Relaxed structures from a DFT study of CH3 adsorbed on bare Cu(111)

They can include metastable forms and reference structures, such as a clean host or a free molecule. Learned potentials proposed many of the starting structures, and made any amorphous part.

A slab (CCu64H3), relaxed in r2SCAN+rVV10 with the first 32 atoms held:
68
Lattice="10.07 0 0 -5.035 8.7209 0 0 0 23" pbc="T T F"
Cu 0 1.454 5
Cu 2.518 1.454 5
Cu 5.035 1.454 5
Cu 7.553 1.454 5
Cu -1.259 3.634 5
Cu 1.259 3.634 5
Cu 3.776 3.634 5
Cu 6.294 3.634 5
Cu -2.518 5.814 5
Cu 0 5.814 5
Cu 2.518 5.814 5
Cu 5.035 5.814 5
Cu -3.776 7.994 5
Cu -1.259 7.994 5
Cu 1.259 7.994 5
Cu 3.776 7.994 5
Cu 1.259 0.727 7.056
Cu 3.776 0.727 7.056
Cu 6.294 0.727 7.056
Cu 8.811 0.727 7.056
Cu 0 2.907 7.056
Cu 2.518 2.907 7.056
Cu 5.035 2.907 7.056
Cu 7.553 2.907 7.056
Cu -1.259 5.087 7.056
Cu 1.259 5.087 7.056
Cu 3.776 5.087 7.056
Cu 6.294 5.087 7.056
Cu -2.518 7.267 7.056
Cu 0 7.267 7.056
Cu 2.518 7.267 7.056
Cu 5.035 7.267 7.056
Cu 2.48 0.017 9.09
Cu 4.999 0.017 9.091
Cu 7.523 0.019 9.095
Cu 10.04 0.017 9.087
Cu 1.222 2.224 9.127
Cu 3.741 2.195 9.092
Cu 6.26 2.199 9.102
Cu 8.78 2.196 9.095
Cu -0.03 4.38 9.101
Cu 2.484 4.38 9.097
Cu 5.004 4.383 9.091
Cu 7.519 4.382 9.091
Cu -1.271 6.547 9.125
Cu 3.719 6.55 9.128
Cu 1.226 6.557 9.101
Cu 6.26 6.564 9.091
Cu -0.048 1.473 11.122
Cu 2.477 1.474 11.121
Cu 4.991 1.476 11.132
Cu 7.51 1.477 11.136
Cu -1.33 3.642 11.099
Cu 3.763 3.641 11.097
Cu 6.252 3.659 11.132
Cu -2.567 5.838 11.123
Cu 4.996 5.838 11.121
Cu -3.821 8.019 11.129
Cu -1.305 8.024 11.123
Cu 3.735 8.025 11.122
Cu 1.216 8.051 11.099
Cu 1.214 3.666 11.188
Cu -0.04 5.836 11.192
Cu 2.465 5.835 11.19
C 1.228 5.098 12.85
H 1.227 4.084 13.279
H 0.35 5.604 13.278
H 2.105 5.602 13.284

A slab (CCu64H3), relaxed in rev-vdW-DF2 with the first 32 atoms held:
68
Lattice="10.204 0 0 -5.102 8.8369 0 0 0 23.3059" pbc="T T F"
Cu 0 1.473 5.066
Cu 2.551 1.473 5.066
Cu 5.102 1.473 5.066
Cu 7.653 1.473 5.066
Cu -1.276 3.682 5.066
Cu 1.276 3.682 5.066
Cu 3.826 3.682 5.066
Cu 6.378 3.682 5.066
Cu -2.551 5.891 5.066
Cu 0 5.891 5.066
Cu 2.551 5.891 5.066
Cu 5.102 5.891 5.066
Cu -3.826 8.1 5.066
Cu -1.276 8.1 5.066
Cu 1.276 8.1 5.066
Cu 3.826 8.1 5.066
Cu 1.276 0.737 7.15
Cu 3.826 0.737 7.15
Cu 6.378 0.737 7.15
Cu 8.928 0.737 7.15
Cu 0 2.946 7.15
Cu 2.551 2.946 7.15
Cu 5.102 2.946 7.15
Cu 7.653 2.946 7.15
Cu -1.276 5.155 7.15
Cu 1.276 5.155 7.15
Cu 3.826 5.155 7.15
Cu 6.378 5.155 7.15
Cu -2.551 7.364 7.15
Cu 0 7.364 7.15
Cu 2.552 7.364 7.15
Cu 5.102 7.364 7.15
Cu 2.539 0.009 9.232
Cu 5.074 0.016 9.207
Cu 7.612 0.012 9.229
Cu 10.176 0.018 9.208
Cu 1.246 2.226 9.207
Cu 3.813 2.215 9.232
Cu 6.337 2.219 9.232
Cu 8.899 2.227 9.204
Cu -0.03 4.434 9.204
Cu 2.521 4.434 9.209
Cu 5.075 4.436 9.216
Cu 7.625 4.434 9.207
Cu 3.801 6.642 9.217
Cu 6.349 6.642 9.216
Cu -1.304 6.658 9.232
Cu 1.245 6.657 9.229
Cu -0.035 1.492 11.273
Cu 2.485 1.511 11.255
Cu 5.072 1.474 11.334
Cu 7.651 1.512 11.252
Cu -1.313 3.703 11.275
Cu 1.242 3.703 11.273
Cu 3.794 3.702 11.268
Cu 6.343 3.705 11.268
Cu -2.588 5.909 11.269
Cu -0.035 5.874 11.252
Cu 2.521 5.908 11.27
Cu 5.069 5.91 11.282
Cu -3.86 8.119 11.268
Cu -1.292 8.126 11.334
Cu 1.228 8.127 11.322
Cu 3.797 8.118 11.269
C 5.079 0.013 13.017
H 5.079 1.034 13.445
H -0.908 8.34 13.445
H 0.859 8.34 13.447

A slab (CCu64H3), relaxed in vdW-DF2 with the first 32 atoms held:
68
Lattice="10.6168 0 0 -5.3084 9.1944 0 0 0 24.2489" pbc="T T F"
Cu 0 1.533 5.271
Cu 2.655 1.533 5.271
Cu 5.308 1.533 5.271
Cu 7.963 1.533 5.271
Cu -1.327 3.831 5.271
Cu 1.327 3.831 5.271
Cu 3.981 3.831 5.271
Cu 6.636 3.831 5.271
Cu -2.655 6.13 5.271
Cu 0 6.13 5.271
Cu 2.655 6.13 5.271
Cu 5.308 6.13 5.271
Cu -3.981 8.428 5.271
Cu -1.327 8.428 5.271
Cu 1.327 8.428 5.271
Cu 3.981 8.428 5.271
Cu 1.327 0.766 7.439
Cu 3.981 0.766 7.439
Cu 6.636 0.766 7.439
Cu 9.289 0.766 7.439
Cu 0 3.065 7.439
Cu 2.655 3.065 7.439
Cu 5.308 3.065 7.439
Cu 7.963 3.065 7.439
Cu -1.327 5.363 7.439
Cu 1.327 5.363 7.439
Cu 3.981 5.363 7.439
Cu 6.636 5.363 7.439
Cu -2.655 7.662 7.439
Cu 0 7.662 7.439
Cu 2.655 7.662 7.439
Cu 5.308 7.662 7.439
Cu 2.643 0.014 9.585
Cu 5.287 0.041 9.623
Cu 7.937 0.015 9.586
Cu 10.598 0.011 9.584
Cu 1.312 2.312 9.584
Cu 3.99 2.294 9.618
Cu 6.591 2.296 9.621
Cu 9.265 2.31 9.584
Cu -0.018 4.608 9.583
Cu 2.635 4.604 9.584
Cu 5.29 4.6 9.585
Cu 7.944 4.605 9.583
Cu -1.343 6.91 9.583
Cu 1.305 6.912 9.584
Cu 3.962 6.907 9.584
Cu 6.616 6.907 9.584
Cu -0.016 1.543 11.741
Cu 2.616 1.538 11.718
Cu 7.97 1.542 11.718
Cu -1.34 3.843 11.738
Cu 1.308 3.842 11.736
Cu 3.958 3.862 11.718
Cu 6.632 3.865 11.718
Cu -2.67 6.14 11.744
Cu -0.017 6.136 11.738
Cu 2.637 6.139 11.741
Cu 5.292 6.146 11.739
Cu -4.003 8.435 11.739
Cu -1.358 8.416 11.719
Cu 1.322 8.418 11.719
Cu 3.97 8.435 11.737
Cu 5.296 1.542 12.028
C 5.298 1.555 14.065
H 6.181 1.021 14.411
H 4.393 1.059 14.411
H 5.32 2.589 14.404

A slab (CCu64H3), relaxed in RPBE with the first 32 atoms held:
68
Lattice="10.3882 0 0 -5.1941 8.9965 0 0 0 23.7268" pbc="T T F"
Cu 0 1.5 5.158
Cu 2.598 1.5 5.158
Cu 5.194 1.5 5.158
Cu 7.792 1.5 5.158
Cu -1.299 3.749 5.158
Cu 1.299 3.749 5.158
Cu 3.895 3.749 5.158
Cu 6.493 3.749 5.158
Cu -2.598 5.998 5.158
Cu 0 5.998 5.158
Cu 2.598 5.998 5.158
Cu 5.194 5.998 5.158
Cu -3.895 8.247 5.158
Cu -1.299 8.247 5.158
Cu 1.299 8.247 5.158
Cu 3.895 8.247 5.158
Cu 1.299 0.75 7.279
Cu 3.895 0.75 7.279
Cu 6.493 0.75 7.279
Cu 9.089 0.75 7.279
Cu 0 2.999 7.279
Cu 2.598 2.999 7.279
Cu 5.194 2.999 7.279
Cu 7.792 2.999 7.279
Cu -1.299 5.248 7.279
Cu 1.299 5.248 7.279
Cu 3.895 5.248 7.279
Cu 6.493 5.248 7.279
Cu -2.598 7.497 7.279
Cu 0 7.497 7.279
Cu 2.598 7.497 7.279
Cu 5.194 7.497 7.279
Cu 2.585 0.01 9.399
Cu 5.163 0.018 9.372
Cu 7.744 0.013 9.398
Cu 10.357 0.019 9.372
Cu 1.267 2.268 9.369
Cu 3.881 2.255 9.399
Cu 6.447 2.258 9.4
Cu 9.057 2.268 9.367
Cu -0.033 4.516 9.367
Cu 2.565 4.515 9.372
Cu 5.164 4.517 9.379
Cu 7.76 4.516 9.371
Cu -1.329 6.782 9.4
Cu 1.263 6.782 9.398
Cu 3.867 6.764 9.38
Cu 6.461 6.763 9.379
Cu 7.787 1.542 11.447
Cu -0.04 5.98 11.447
Cu -0.04 1.521 11.468
Cu 2.523 1.542 11.45
Cu 5.159 1.496 11.544
Cu -1.34 3.772 11.469
Cu 1.26 3.772 11.468
Cu 3.859 3.771 11.463
Cu 6.453 3.774 11.464
Cu -2.639 6.019 11.464
Cu 2.562 6.018 11.465
Cu 5.157 6.019 11.477
Cu -3.934 8.268 11.463
Cu -1.314 8.279 11.544
Cu 1.238 8.281 11.534
Cu 3.86 8.267 11.465
C 5.163 0.017 13.283
H 5.167 1.036 13.711
H -0.912 8.503 13.711
H 0.854 8.502 13.702
